Relaxed structures from a DFT study of the reaction O-BCl2* + H2O + H2O → O-BCl(OH)* + HCl + H2O (co-reactant's ligand exchange; following O-H* + BCl3 → O-BCl2* + HCl; the grafted B is bonded to one O of the surface) on α-cristobalite SiO2(101) with 4.9 single silanols per nm²

They can include metastable forms and reference structures, such as a clean host or a free molecule. Learned potentials proposed many of the starting structures, and made any amorphous part.

A slab (BClH16O65Si32), relaxed in r2SCAN+rVV10 with the first 40 atoms held:
115
Lattice="12.8567 0 0 -2.0524 12.6918 0 0 0 22.5" pbc="T T F"
H 7.08 2.814 6
H 3.353 5.987 6
H -0.375 9.16 6
H 8.755 12.333 6
H 1.73 0.184 6.474
H 10.859 3.357 6.474
H 7.132 6.53 6.474
H 3.405 9.703 6.474
O 5.86 1.102 7.332
O 2.133 4.275 7.332
O 11.262 7.448 7.332
O 7.535 10.621 7.332
Si 6.589 2.542 7.355
Si 2.862 5.715 7.355
Si -0.866 8.888 7.355
Si 8.264 12.061 7.355
Si 2.254 0.294 7.843
O 9.266 0.518 7.774
Si 11.383 3.467 7.843
O 5.539 3.691 7.774
Si 7.656 6.64 7.843
O 1.812 6.864 7.774
Si 3.929 9.813 7.843
O 10.942 10.037 7.774
O 0 2.816 7.898
O 9.129 5.989 7.898
O 5.402 9.162 7.898
O 1.675 12.335 7.898
Si 5.232 0.017 8.345
O 2.383 1.84 8.29
Si 1.505 3.19 8.345
O 11.512 5.013 8.29
Si 10.634 6.363 8.345
O 7.785 8.186 8.29
Si 6.907 9.536 8.345
O 4.058 11.358 8.29
O 7.806 2.577 8.414
O 4.078 5.75 8.414
O 0.351 8.923 8.414
O 9.48 12.096 8.414
Si 1.642 8.063 8.843
Si 10.78 11.239 8.849
Si 9.109 1.721 8.85
O 10.409 2.677 8.863
Si 5.378 4.895 8.859
O 6.681 5.847 8.863
O 2.951 9.014 8.869
O -0.772 12.192 8.864
O 5.253 0.626 9.845
O 1.549 3.841 9.817
O 10.663 7.014 9.819
O 6.936 10.134 9.845
O 8.94 1.15 10.35
O 1.361 7.466 10.316
O 10.584 10.664 10.344
O 5.193 4.354 10.373
O 0.158 2.109 11.201
O 9.232 5.329 11.22
Si 4.635 0.366 11.311
Si 0.898 3.548 11.257
Si 10.012 6.747 11.265
O 5.488 8.487 11.302
Si 6.303 9.886 11.308
O 1.81 11.63 11.294
O -0.16 4.713 11.611
O 8.994 7.943 11.629
O 5.312 11.118 11.643
O 3.611 1.557 11.683
Si 1.915 7.595 11.823
Si 9.452 1.367 11.872
Si 5.681 4.538 11.911
O 3.388 6.956 11.899
Si 11.094 10.847 11.868
O 10.926 0.753 12.101
O 7.16 3.93 12.114
O -0.294 10.191 12.051
O 2.077 9.153 12.246
O 9.55 2.93 12.258
Si 1.249 10.531 12.334
O -1.608 12.404 12.268
O 5.802 0.372 12.431
Si 12.477 1.099 12.355
O 2.061 3.576 12.377
Si 8.705 4.302 12.365
O 5.77 6.091 12.36
O 11.187 6.742 12.375
Si 4.864 7.43 12.367
O 7.463 9.889 12.437
Si -0.381 5.846 12.749
O 8.416 0.581 12.827
Si 3.375 2.727 12.784
O 4.656 3.708 12.849
O 0.915 6.816 12.826
Si 8.81 9.056 12.797
O 10.052 10.092 12.834
Si 5.109 12.258 12.776
O -0.16 1.808 13.807
O 8.894 4.998 13.825
O 1.451 11.171 13.822
O 4.852 8.08 13.851
H 4.086 8.609 14.111
H 0.74 1.763 14.163
O 2.979 2.097 14.229
H 9.798 5.033 14.167
O -0.74 5.136 14.168
O 4.868 11.589 14.237
H -0.419 4.236 14.303
H 8.449 7.442 14.297
O 8.704 8.369 14.253
H 5.56 11.008 14.564
H 3.54 1.44 14.655
B 2.093 10.908 14.971
O 2.668 9.702 15.226
H 3.057 9.655 16.105
Cl 2.11 12.186 16.217
